Relaxed structures: Ta15Ru

Hydrostatic pressure was applied to Ta15Ru. The atoms and the lattice relaxed at each pressure.

Ta15Ru (Pm-3m), relaxed in PBEsol (VASP):
{"group": "Pm-3m", "cell": {"a": 6.525}, "sites": [["Ru", "1b", 0.5, 0.5, 0.5], ["Ta", "1a", 0, 0, 0], ["Ta", "3c", 0, 0.5, 0.5], ["Ta", "3d", 0, 0, 0.5], ["Ta", "8g", 0.2537, 0.2537, 0.2537]]}

Ta15Ru (Pm-3m), at 2.5 GPa, relaxed in r2SCAN (VASP):
{"group": "Pm-3m", "cell": {"a": 6.549}, "sites": [["Ru", "1b", 0.5, 0.5, 0.5], ["Ta", "1a", 0, 0, 0], ["Ta", "3c", 0, 0.5, 0.5], ["Ta", "3d", 0, 0, 0.5], ["Ta", "8g", 0.254, 0.254, 0.254]]}

Ta15Ru (Pm-3m), at 2.5 GPa, relaxed in PBEsol (VASP):
{"group": "Pm-3m", "cell": {"a": 6.5}, "sites": [["Ru", "1b", 0.5, 0.5, 0.5], ["Ta", "1a", 0, 0, 0], ["Ta", "3c", 0, 0.5, 0.5], ["Ta", "3d", 0, 0, 0.5], ["Ta", "8g", 0.2536, 0.2536, 0.2536]]}

Ta15Ru (Pm-3m), at 5 GPa, relaxed in r2SCAN (VASP):
{"group": "Pm-3m", "cell": {"a": 6.525}, "sites": [["Ru", "1b", 0.5, 0.5, 0.5], ["Ta", "1a", 0, 0, 0], ["Ta", "3c", 0, 0.5, 0.5], ["Ta", "3d", 0, 0, 0.5], ["Ta", "8g", 0.2539, 0.2539, 0.2539]]}

Ta15Ru (Pm-3m), at 5 GPa, relaxed in PBEsol (VASP):
{"group": "Pm-3m", "cell": {"a": 6.477}, "sites": [["Ru", "1b", 0.5, 0.5, 0.5], ["Ta", "1a", 0, 0, 0], ["Ta", "3c", 0, 0.5, 0.5], ["Ta", "3d", 0, 0, 0.5], ["Ta", "8g", 0.2535, 0.2535, 0.2535]]}

Ta15Ru (Pm-3m), at 10 GPa, relaxed in r2SCAN (VASP):
{"group": "Pm-3m", "cell": {"a": 6.48}, "sites": [["Ru", "1b", 0.5, 0.5, 0.5], ["Ta", "1a", 0, 0, 0], ["Ta", "3c", 0, 0.5, 0.5], ["Ta", "3d", 0, 0, 0.5], ["Ta", "8g", 0.2538, 0.2538, 0.2538]]}

Ta15Ru (Pm-3m), at 10 GPa, relaxed in PBEsol (VASP):
{"group": "Pm-3m", "cell": {"a": 6.433}, "sites": [["Ru", "1b", 0.5, 0.5, 0.5], ["Ta", "1a", 0, 0, 0], ["Ta", "3c", 0, 0.5, 0.5], ["Ta", "3d", 0, 0, 0.5], ["Ta", "8g", 0.2534, 0.2534, 0.2534]]}
